Relaxed structures: Fd-3m ZnCr2O4(111) on Pnma K2SO4(100)

2 cells of ZnCr2O4(111) on 1 of K2SO4(100), with [10-1] along [010]; the film is strained by −2.5% and −3.4% in the plane and +2.1% along its normal. The learned potential PET-MAD placed the film on the substrate, for up to three pairs of terminations. DFT then relaxed up to 6 Å on each side of the interface, with the rest of the substrate held and the rest of the film rigid, and the same atoms of each slab alone.

The interface (32 Cr, 20 K, 104 O, 10 S and 16 Zn atoms), relaxed in r2SCAN+rVV10:
182
Lattice="5.6761 0 0 0 9.9218 0 0 0 53.76" pbc="T T F"
O 4.25 6.529 7.048
K 1.416 6.907 7.032
K 4.255 9.183 8.076
O 0.205 1.419 8.24
O 2.629 1.413 8.249
O 4.252 4.368 8.233
O 1.412 9.233 8.209
S 4.253 5.831 8.372
S 1.414 0.725 8.723
K 1.42 3.888 9.143
O 3.036 6.262 9.119
O 5.475 6.259 9.113
O 1.407 0.703 10.211
K 4.26 2.004 10.293
K 1.419 7.905 10.573
O 4.256 9.077 10.691
K 4.258 5.894 11.711
O 0.206 3.488 11.887
O 2.627 3.48 11.886
O 1.423 5.571 11.939
S 4.257 9.128 12.166
S 1.419 4.166 12.419
O 4.257 0.606 12.659
O 3.049 8.445 12.688
O 5.465 8.445 12.688
K 1.419 0.895 12.886
O 1.419 4.128 13.892
K 4.257 2.959 14.048
K 1.419 6.963 14.227
O 4.257 5.793 14.383
K 4.257 9.027 15.39
O 0.211 1.477 15.588
O 2.627 1.477 15.588
O 1.419 9.316 15.616
S 4.257 5.756 15.857
S 1.419 0.795 16.106
O 4.257 4.355 16.347
O 3.049 6.438 16.375
O 5.465 6.438 16.375
K 1.419 4.066 16.573
O 1.419 0.832 17.58
K 4.257 2.002 17.736
K 1.419 7.92 17.915
O 4.257 9.089 18.071
K 4.257 5.856 19.078
O 0.211 3.484 19.275
O 2.627 3.484 19.275
O 1.419 5.567 19.304
S 4.242 9.097 19.545
S 1.42 4.167 19.805
O 4.224 0.572 20.057
O 3.035 8.385 20.05
O 5.451 8.402 20.063
K 1.381 0.908 20.245
O 1.438 4.136 21.276
K 4.185 3.094 21.511
K 1.329 6.909 21.834
O 4.611 5.652 22.368
K 4.128 9.078 22.57
O 0.048 1.567 22.884
O 1.207 9.384 22.918
O 2.467 1.529 22.966
S 1.229 0.85 23.411
S 4.249 5.823 23.783
O 2.836 6.162 23.942
O 5.123 6.9 24.364
O 4.528 4.536 24.537
O 1.141 0.905 24.916
K 1.548 4.044 24.877
O 3.319 8.996 24.901
K 4.127 1.694 25.022
Cr 4.321 7.968 25.973
Zn 1.758 9.116 26.01
Zn 4.514 4.569 26.686
O 0.198 8.597 27.02
O 3.016 3.503 27.162
O 0.376 3.589 27.245
O 4.566 6.385 27.169
O 1.775 6.163 27.296
O 4.582 1.226 27.399
O 3.183 8.663 27.391
Cr 1.738 4.511 28.286
Cr 0.365 7.021 28.307
Cr 0.214 2.144 28.424
Cr 3.243 2.129 28.438
Cr 3.137 7.007 28.401
Cr 4.619 9.498 28.383
O 1.73 2.867 29.422
O 4.611 7.837 29.436
O 0.265 0.482 29.536
O 0.456 5.446 29.509
O 3.055 5.381 29.518
O 3.317 0.489 29.566
O 1.73 7.683 29.587
O 4.569 2.753 29.659
Zn 4.611 4.611 30.305
Zn 1.786 9.475 30.273
Cr 1.773 6.147 30.813
Cr 4.633 1.177 30.854
Zn 1.796 2.842 31.373
Zn 4.637 7.796 31.364
O 0.27 1.909 32.108
O 3.317 1.909 32.129
O 1.81 4.631 32.093
O 0.479 6.87 32.129
O 3.108 6.869 32.108
O 4.648 9.592 32.093
O 4.644 4.458 32.222
O 1.806 9.419 32.222
Cr 0.386 0.33 33.285
Cr 3.223 0.33 33.285
Cr 4.643 2.81 33.282
Cr 0.385 5.291 33.285
Cr 3.224 5.291 33.285
Cr 1.804 7.771 33.282
O 4.641 1.162 34.346
O 1.802 6.123 34.346
O 0.291 3.712 34.439
O 3.13 8.673 34.439
O 1.798 0.989 34.477
O 3.338 3.71 34.461
O 4.636 5.95 34.477
O 0.5 8.671 34.461
Zn 1.812 2.789 35.176
Zn 4.651 7.749 35.176
Cr 4.665 4.449 35.733
Cr 1.827 9.41 35.733
Zn 4.678 1.152 36.291
Zn 1.84 6.113 36.291
O 0.524 0.229 37.026
O 3.153 0.228 37.005
O 4.694 2.951 36.991
O 0.315 5.189 37.005
O 3.362 5.19 37.026
O 1.856 7.912 36.991
O 1.852 2.778 37.12
O 4.69 7.739 37.12
Cr 1.85 1.13 38.18
Cr 0.432 3.611 38.183
Cr 3.268 3.611 38.182
Cr 4.688 6.091 38.18
Cr 0.43 8.572 38.182
Cr 3.27 8.572 38.183
O 4.686 4.443 39.243
O 1.848 9.404 39.243
O 3.175 2.032 39.337
O 0.337 6.992 39.337
O 0.546 2.03 39.358
O 1.844 4.27 39.374
O 3.384 6.991 39.358
O 4.682 9.23 39.374
Zn 4.692 1.107 40.11
Zn 1.852 6.063 40.094
Cr 1.858 2.755 40.613
Cr 4.717 7.732 40.65
Zn 4.711 4.37 41.189
Zn 1.868 9.268 41.16
O 1.861 1.174 41.768
O 3.186 3.433 41.879
O 4.737 6.169 41.859
O 3.412 8.441 41.942
O 0.544 3.47 41.967
O 0.326 8.455 41.959
O 4.715 1.133 42.083
O 1.812 5.988 42.074
Cr 0.547 1.789 43.04
Cr 3.199 1.785 43.013
Cr 3.316 6.828 43.021
Cr 1.911 4.298 43.099
Cr 0.45 6.865 43.107
Cr 4.711 9.316 43.29
O 1.883 2.686 44.059
O 3.25 5.207 44.1
O 0.332 0.378 44.23
O 3.417 0.384 44.213
O 4.712 7.576 44.157
O 1.895 7.524 44.304
O 0.585 5.292 44.609
Zn 1.879 9.386 44.607
Cr 2.094 5.975 45.45
Zn 4.678 5.724 45.519
O 3.306 6.04 46.73

The strained slab of Fd-3m ZnCr2O4(111) alone (32 Cr, 64 O and 16 Zn atoms), relaxed in r2SCAN+rVV10:
112
Lattice="5.6761 0 0 0 9.9218 0 0 0 35.84" pbc="T T F"
O 2.946 7.894 6.984
Cr 4.234 7.891 8.174
Zn 1.618 8.176 8.227
Zn 4.527 4.511 9.025
O 4.53 6.376 9.323
O 0.132 8.576 9.258
O 0.397 3.602 9.446
O 2.995 3.578 9.42
O 4.559 1.255 9.547
O 1.709 6.272 9.495
O 3.159 8.684 9.514
Cr 1.705 4.545 10.468
Cr 4.568 9.548 10.546
Cr 0.197 2.149 10.585
Cr 3.214 2.133 10.579
Cr 0.282 7.036 10.559
Cr 3.107 7.043 10.604
O 1.71 2.895 11.595
O 4.552 7.877 11.638
O 0.215 0.493 11.717
O 3.274 0.496 11.74
O 3.024 5.428 11.708
O 0.404 5.456 11.718
O 4.537 2.756 11.823
O 1.687 7.704 11.779
Zn 4.557 4.594 12.495
Zn 1.739 9.506 12.461
Cr 4.584 1.194 13.031
Cr 1.73 6.163 13.01
Zn 1.751 2.856 13.543
Zn 4.59 7.817 13.567
O 0.223 1.927 14.295
O 3.27 1.927 14.316
O 1.764 4.649 14.28
O 0.432 6.888 14.316
O 3.061 6.887 14.295
O 4.602 9.61 14.28
O 4.598 4.476 14.41
O 1.76 9.437 14.41
Cr 0.34 0.348 15.472
Cr 3.176 0.348 15.472
Cr 4.596 2.828 15.47
Cr 0.338 5.309 15.472
Cr 3.178 5.309 15.472
Cr 1.758 7.789 15.47
O 4.594 1.18 16.533
O 1.756 6.141 16.533
O 0.245 3.73 16.627
O 3.292 3.728 16.648
O 0.454 8.689 16.648
O 3.083 8.691 16.627
O 1.752 1.007 16.664
O 4.59 5.968 16.664
Zn 1.766 2.807 17.363
Zn 4.604 7.767 17.363
Cr 4.619 4.467 17.92
Cr 1.781 9.428 17.92
Zn 4.631 1.17 18.478
Zn 1.793 6.131 18.478
O 0.478 0.247 19.213
O 3.107 0.246 19.193
O 4.647 2.969 19.178
O 0.269 5.207 19.193
O 3.316 5.208 19.213
O 1.809 7.93 19.178
O 1.805 2.796 19.307
O 4.643 7.757 19.307
Cr 1.803 1.148 20.367
Cr 0.385 3.629 20.37
Cr 3.222 3.629 20.37
Cr 4.641 6.109 20.367
Cr 0.384 8.59 20.37
Cr 3.223 8.59 20.37
O 4.639 4.461 21.431
O 1.801 9.422 21.431
O 0.499 2.048 21.546
O 3.128 2.05 21.524
O 0.29 7.011 21.524
O 3.337 7.009 21.546
O 1.797 4.288 21.562
O 4.635 9.248 21.562
Zn 4.646 1.125 22.297
Zn 1.805 6.081 22.281
Cr 1.812 2.773 22.8
Cr 4.671 7.75 22.837
Zn 1.821 9.287 23.347
Zn 4.664 4.388 23.376
O 1.815 1.192 23.955
O 4.691 6.187 24.046
O 3.139 3.451 24.066
O 0.28 8.473 24.146
O 3.366 8.459 24.129
O 0.497 3.488 24.154
O 4.669 1.151 24.27
O 1.766 6.006 24.262
Cr 0.5 1.808 25.227
Cr 3.152 1.803 25.201
Cr 3.27 6.846 25.208
Cr 1.865 4.316 25.286
Cr 0.403 6.883 25.294
Cr 4.665 9.334 25.477
O 1.836 2.704 26.246
O 3.204 5.225 26.287
O 4.666 7.594 26.345
O 0.285 0.396 26.417
O 3.371 0.401 26.4
O 1.848 7.542 26.491
O 0.539 5.31 26.796
Zn 1.833 9.404 26.794
Cr 2.047 5.993 27.637
Zn 4.631 5.742 27.706
O 3.26 6.058 28.918

The interface (32 Cr, 20 K, 104 O, 10 S and 16 Zn atoms), relaxed in r2SCAN+rVV10:
182
Lattice="5.6761 0 0 0 9.9218 0 0 0 53.76" pbc="T T F"
K 1.416 6.907 7.046
O 4.25 6.529 7.062
K 4.255 9.183 8.09
O 4.252 4.368 8.247
O 1.412 9.233 8.223
O 0.205 1.419 8.254
O 2.629 1.413 8.264
S 4.253 5.831 8.386
S 1.414 0.725 8.737
O 3.036 6.262 9.133
O 5.475 6.259 9.127
K 1.42 3.888 9.157
O 1.407 0.703 10.226
K 4.26 2.004 10.307
K 1.419 7.905 10.587
O 4.256 9.077 10.706
K 4.258 5.894 11.726
O 0.206 3.488 11.901
O 2.627 3.48 11.901
O 1.423 5.571 11.953
S 4.257 9.128 12.18
S 1.419 4.166 12.433
O 4.257 0.606 12.674
O 3.049 8.445 12.702
O 5.465 8.445 12.702
K 1.419 0.895 12.9
O 1.419 4.128 13.906
K 4.257 2.959 14.062
K 1.419 6.963 14.242
O 4.257 5.793 14.398
K 4.257 9.027 15.404
O 0.211 1.477 15.602
O 2.627 1.477 15.602
O 1.419 9.316 15.63
S 4.257 5.756 15.871
S 1.419 0.795 16.121
O 4.257 4.355 16.361
O 3.049 6.438 16.39
O 5.465 6.438 16.39
K 1.419 4.066 16.588
O 1.419 0.832 17.594
K 4.257 2.002 17.75
K 1.419 7.92 17.929
O 4.257 9.089 18.085
K 4.257 5.856 19.092
O 0.211 3.484 19.29
O 2.627 3.484 19.29
O 1.419 5.567 19.318
S 4.237 9.045 19.566
S 1.42 4.172 19.819
O 3.043 8.301 20.043
O 4.192 0.511 20.111
K 1.361 0.839 20.109
O 5.452 8.355 20.063
O 1.449 4.165 21.293
K 4.139 2.962 21.487
K 1.488 6.831 21.999
O 0.447 1.729 22.501
O 1.36 9.426 22.459
O 4.442 5.892 22.569
K 4.191 9.025 22.737
S 1.261 0.75 23.228
O 2.609 1.313 23.498
S 4.467 5.355 23.94
O 4.452 3.884 23.963
O 0.552 0.503 24.536
K 1.611 3.578 24.605
O 0.037 5.848 24.628
O 3.256 5.828 24.681
O 2.753 8.554 24.823
K 4.21 1.701 25.633
Cr 3.188 7.347 26.041
Zn 1.75 9.7 26.011
Zn 0.342 5.55 26.657
O 1.673 1.389 27.199
O 0.381 3.727 27.192
O 3.315 3.862 27.342
O 1.933 6.456 27.257
O 4.524 6.513 27.283
O 3.24 8.79 27.36
O 0.462 8.929 27.4
Cr 1.845 3.031 28.299
Cr 3.239 5.533 28.391
Cr 4.676 8.079 28.439
Cr 0.591 0.596 28.51
Cr 4.737 3.198 28.458
Cr 1.844 8.023 28.482
O 0.442 2.26 29.486
O 3.261 7.174 29.503
O 3.279 2.393 29.562
O 1.943 4.608 29.557
O 4.559 4.673 29.611
O 0.402 7.343 29.643
O 4.834 9.652 29.62
O 1.758 9.601 29.676
Zn 3.313 0.641 30.336
Zn 0.461 5.556 30.336
Cr 3.24 3.889 30.864
Cr 0.414 8.856 30.903
Zn 0.423 2.244 31.434
Zn 3.262 7.2 31.437
O 0.434 0.446 32.146
O 3.272 5.407 32.146
O 1.941 3.168 32.181
O 4.57 3.168 32.161
O 1.732 8.129 32.161
O 4.779 8.129 32.181
O 3.269 0.619 32.275
O 0.43 5.579 32.275
Cr 3.267 2.267 33.335
Cr 1.847 4.747 33.337
Cr 4.687 4.747 33.338
Cr 0.429 7.228 33.335
Cr 1.849 9.708 33.338
Cr 4.685 9.707 33.337
O 3.265 3.915 34.399
O 0.427 8.876 34.399
O 1.963 1.367 34.513
O 4.592 1.365 34.492
O 0.423 4.088 34.53
O 1.754 6.326 34.492
O 4.801 6.328 34.513
O 3.261 9.049 34.53
Zn 0.437 2.288 35.229
Zn 3.275 7.249 35.229
Cr 3.289 0.628 35.786
Cr 0.451 5.589 35.786
Zn 3.302 3.924 36.344
Zn 0.464 8.885 36.344
O 3.318 2.126 37.044
O 0.48 7.087 37.044
O 1.777 4.848 37.058
O 4.824 4.848 37.079
O 1.986 9.809 37.079
O 4.615 9.809 37.058
O 0.476 2.299 37.173
O 3.314 7.26 37.173
Cr 1.893 1.466 38.235
Cr 4.732 1.466 38.236
Cr 0.474 3.947 38.233
Cr 1.894 6.427 38.236
Cr 4.731 6.427 38.235
Cr 3.312 8.908 38.233
O 3.31 0.634 39.296
O 0.472 5.595 39.296
O 0.468 0.807 39.427
O 1.799 3.045 39.39
O 4.846 3.047 39.411
O 3.306 5.768 39.427
O 2.008 8.008 39.411
O 4.637 8.006 39.39
Zn 3.319 3.97 40.165
Zn 0.474 8.939 40.152
Cr 0.512 2.304 40.723
Cr 3.316 7.282 40.65
Zn 3.263 0.649 41.218
Zn 0.396 5.544 41.236
O 1.934 6.539 41.815
O 4.843 1.471 41.938
O 4.545 6.466 41.93
O 1.784 1.567 42.01
O 0.438 3.804 42.039
O 3.313 8.784 41.962
O 0.427 8.968 42.112
O 3.319 3.972 42.164
Cr 3.11 5.646 43.019
Cr 1.865 8.073 43.047
Cr 4.663 2.965 43.103
Cr 4.698 8.003 43.141
Cr 0.507 0.667 43.191
Cr 1.823 3.192 43.417
O 3.253 7.204 44.116
O 0.465 7.276 44.116
O 0.383 2.285 44.205
O 3.325 2.478 44.316
O 2.053 4.835 44.333
O 1.777 9.636 44.372
O 4.896 9.563 44.514
Zn 3.357 0.692 44.699
Zn 1.665 6.212 45.513
Cr 0.551 8.626 45.474
O 1.211 7.566 46.725

The strained slab of Fd-3m ZnCr2O4(111) alone (32 Cr, 64 O and 16 Zn atoms), relaxed in r2SCAN+rVV10:
112
Lattice="5.6761 0 0 0 9.9218 0 0 0 35.84" pbc="T T F"
O 2.372 8.649 7.017
Zn 1.928 0.069 8.208
Cr 3.061 7.524 8.167
Zn 0.33 5.523 9.06
O 4.476 6.56 9.292
O 1.606 1.426 9.4
O 0.33 3.735 9.393
O 1.915 6.513 9.354
O 3.247 3.926 9.508
O 3.233 8.85 9.5
O 0.439 8.949 9.549
Cr 1.797 3.057 10.446
Cr 3.22 5.569 10.511
Cr 4.636 3.175 10.56
Cr 1.811 8.065 10.617
Cr 4.664 8.094 10.554
Cr 0.49 0.599 10.661
O 0.362 2.272 11.619
O 3.242 7.206 11.625
O 3.21 2.399 11.717
O 1.92 4.657 11.691
O 4.526 4.677 11.721
O 0.378 7.342 11.754
O 1.702 9.622 11.809
O 4.768 9.63 11.774
Zn 3.258 0.649 12.475
Zn 0.415 5.553 12.479
Cr 3.205 3.902 12.995
Cr 0.374 8.858 13.04
Zn 0.385 2.252 13.558
Zn 3.226 7.207 13.561
O 0.398 0.453 14.28
O 1.905 3.175 14.315
O 4.534 3.175 14.295
O 3.236 5.414 14.28
O 1.696 8.136 14.295
O 4.743 8.135 14.315
O 3.232 0.625 14.409
O 0.394 5.586 14.409
Cr 3.23 2.274 15.469
Cr 1.811 4.753 15.472
Cr 4.65 4.753 15.472
Cr 0.392 7.235 15.469
Cr 1.812 9.714 15.472
Cr 4.649 9.714 15.472
O 3.228 3.921 16.533
O 0.39 8.882 16.533
O 1.926 1.373 16.647
O 4.556 1.372 16.626
O 1.717 6.333 16.626
O 4.764 6.334 16.647
O 0.386 4.095 16.664
O 3.224 9.056 16.664
Zn 0.4 2.295 17.363
Zn 3.238 7.256 17.363
Cr 3.253 0.634 17.92
Cr 0.415 5.595 17.92
Zn 3.266 3.931 18.478
Zn 0.428 8.892 18.478
O 3.282 2.133 19.177
O 1.741 4.855 19.192
O 4.788 4.855 19.213
O 0.444 7.094 19.177
O 1.95 9.816 19.213
O 4.579 9.816 19.192
O 0.44 2.305 19.307
O 3.278 7.266 19.307
Cr 1.856 1.472 20.369
Cr 4.696 1.472 20.37
Cr 0.438 3.954 20.367
Cr 1.858 6.433 20.37
Cr 4.694 6.433 20.369
Cr 3.276 8.915 20.367
O 3.274 0.641 21.43
O 0.436 5.601 21.43
O 1.763 3.052 21.524
O 4.81 3.054 21.545
O 1.972 8.014 21.545
O 4.601 8.013 21.524
O 0.432 0.814 21.561
O 3.27 5.775 21.561
Zn 3.283 3.977 22.299
Zn 0.438 8.945 22.286
Cr 3.28 7.289 22.784
Cr 0.476 2.311 22.857
Zn 3.227 0.656 23.352
Zn 0.359 5.55 23.37
O 1.898 6.546 23.948
O 4.807 1.478 24.072
O 1.747 1.574 24.144
O 4.509 6.473 24.064
O 3.277 8.791 24.096
O 0.402 3.81 24.173
O 0.391 8.975 24.246
O 3.282 3.978 24.298
Cr 4.626 2.972 25.237
Cr 3.074 5.653 25.153
Cr 1.829 8.079 25.181
Cr 0.471 0.674 25.325
Cr 4.661 8.01 25.274
Cr 1.787 3.198 25.551
O 0.429 7.283 26.25
O 0.347 2.292 26.339
O 3.216 7.211 26.25
O 3.289 2.484 26.45
O 2.017 4.842 26.468
O 1.741 9.643 26.506
O 4.86 9.57 26.648
Zn 3.321 0.698 26.833
Zn 1.628 6.219 27.647
Cr 0.514 8.633 27.608
O 1.175 7.573 28.859

The interface (32 Cr, 20 K, 104 O, 10 S and 16 Zn atoms), relaxed in r2SCAN+rVV10:
182
Lattice="5.6761 0 0 0 9.9218 0 0 0 53.76" pbc="T T F"
K 4.249 3.037 6.852
O 4.268 5.693 7.203
O 0.194 1.548 8.196
O 2.623 1.56 8.207
K 4.257 8.81 8.218
O 1.417 9.376 8.305
S 1.409 0.87 8.729
S 4.258 5.687 8.681
O 4.255 4.269 9.167
O 3.048 6.364 9.204
O 5.46 6.365 9.219
K 1.418 4.14 9.505
O 1.403 0.972 10.211
K 4.256 1.955 10.492
K 1.421 7.962 10.616
O 4.256 9.091 10.868
K 4.257 5.862 11.874
O 0.206 3.483 12.077
O 2.627 3.475 12.076
O 1.423 5.569 12.102
S 4.257 9.126 12.347
S 1.419 4.166 12.598
O 4.257 0.606 12.838
O 3.049 8.445 12.867
O 5.465 8.445 12.867
K 1.419 0.895 13.065
O 1.419 4.128 14.071
K 4.257 2.959 14.227
K 1.419 6.963 14.406
O 4.257 5.793 14.563
K 4.257 9.027 15.569
O 0.211 1.477 15.767
O 2.627 1.477 15.767
O 1.419 9.316 15.795
S 4.257 5.756 16.036
S 1.419 0.795 16.286
O 4.257 4.355 16.526
O 3.049 6.438 16.555
O 5.465 6.438 16.555
K 1.419 4.066 16.752
O 1.419 0.832 17.759
K 4.257 2.002 17.915
K 1.419 7.92 18.094
O 4.257 9.089 18.25
K 4.257 5.856 19.257
O 0.211 3.484 19.454
O 2.627 3.484 19.454
O 1.419 5.567 19.483
S 4.279 9.123 19.73
S 1.418 4.167 19.986
O 4.354 0.602 20.202
O 5.467 8.38 20.242
K 1.463 0.942 20.312
O 3.054 8.471 20.269
O 1.401 4.147 21.457
K 4.328 3.03 21.673
K 1.435 6.91 21.88
O 3.985 5.54 22.399
O 2.868 1.207 22.652
O 0.509 1.594 22.879
K 4.471 9.105 22.966
S 1.68 0.942 23.449
O 1.484 9.409 23.618
S 4.009 5.884 23.831
O 2.975 6.882 24.135
O 5.358 6.39 24.175
O 3.74 4.621 24.642
K 0.821 4.016 24.79
O 1.905 1.555 24.854
O 4.669 0.706 25.024
K 1.215 7.815 25.722
Cr 3.387 1.053 26.196
Zn 0.406 0.969 26.267
Zn 3.386 4.545 26.698
O 3.264 2.677 27.316
O 1.91 0.379 27.394
O 0.425 2.772 27.444
O 1.809 5.411 27.385
O 4.856 5.483 27.446
O 4.596 0.398 27.566
O 3.254 7.761 27.579
Cr 0.463 4.496 28.472
Cr 1.852 2.001 28.556
Cr 4.671 2.027 28.609
Cr 1.957 6.819 28.643
Cr 4.583 6.872 28.633
Cr 3.24 9.405 28.606
O 0.435 6.11 29.62
O 3.241 1.176 29.663
O 1.747 3.594 29.709
O 4.832 3.627 29.733
O 0.427 1.351 29.786
O 1.928 8.477 29.766
O 4.568 8.533 29.763
O 3.272 6.259 29.886
Zn 3.277 4.407 30.517
Zn 0.426 9.468 30.469
Cr 0.45 2.876 31.026
Cr 3.277 7.839 31.067
Zn 3.288 1.221 31.595
Zn 0.451 6.18 31.579
O 4.81 2.15 32.34
O 1.763 2.15 32.319
O 0.466 4.389 32.304
O 1.972 7.111 32.34
O 4.601 7.111 32.319
O 3.304 9.35 32.304
O 3.3 4.561 32.434
O 0.462 9.522 32.434
Cr 0.46 1.249 33.494
Cr 1.88 3.729 33.496
Cr 4.716 3.729 33.496
Cr 3.298 6.21 33.494
Cr 1.878 8.69 33.496
Cr 4.718 8.69 33.496
O 0.458 2.897 34.557
O 3.296 7.858 34.557
O 1.785 0.347 34.651
O 4.832 0.349 34.672
O 3.292 3.07 34.688
O 1.994 5.31 34.672
O 4.623 5.308 34.651
O 0.454 8.031 34.688
Zn 3.306 1.27 35.387
Zn 0.468 6.231 35.387
Cr 3.32 4.571 35.944
Cr 0.482 9.532 35.944
Zn 0.495 2.906 36.502
Zn 3.333 7.867 36.502
O 0.511 1.108 37.202
O 2.018 3.83 37.238
O 4.646 3.83 37.217
O 3.349 6.069 37.202
O 1.808 8.791 37.217
O 4.856 8.791 37.238
O 3.345 1.281 37.332
O 0.507 6.242 37.332
Cr 1.925 0.448 38.394
Cr 4.762 0.448 38.394
Cr 3.343 2.929 38.392
Cr 1.923 5.409 38.394
Cr 4.763 5.409 38.394
Cr 0.505 7.89 38.392
O 4.668 2.027 39.548
O 3.341 4.577 39.455
O 1.83 6.988 39.548
O 0.503 9.538 39.455
O 2.039 2.029 39.57
O 0.499 4.75 39.586
O 4.877 6.99 39.57
O 3.337 9.711 39.586
Zn 0.507 2.957 40.305
Zn 3.347 7.912 40.321
Cr 0.513 6.264 40.824
Cr 3.372 1.288 40.862
Zn 3.366 4.65 41.4
Zn 0.523 9.673 41.371
O 0.516 7.846 41.98
O 3.392 2.85 42.07
O 1.841 5.587 42.09
O 2.067 0.578 42.153
O 4.658 0.565 42.17
O 4.875 5.55 42.178
O 0.467 3.032 42.286
O 3.371 7.886 42.294
Cr 1.971 2.192 43.232
Cr 1.854 7.235 43.225
Cr 4.781 2.154 43.318
Cr 0.567 4.721 43.311
Cr 4.878 7.23 43.251
Cr 3.366 9.626 43.501
O 1.905 3.813 44.311
O 0.538 6.334 44.27
O 3.367 1.444 44.369
O 2.073 8.636 44.424
O 4.663 8.642 44.441
O 0.55 1.496 44.515
O 4.917 3.728 44.82
Zn 0.535 9.556 44.818
Cr 0.749 3.045 45.661
Zn 3.333 3.296 45.73
O 1.961 2.98 46.942
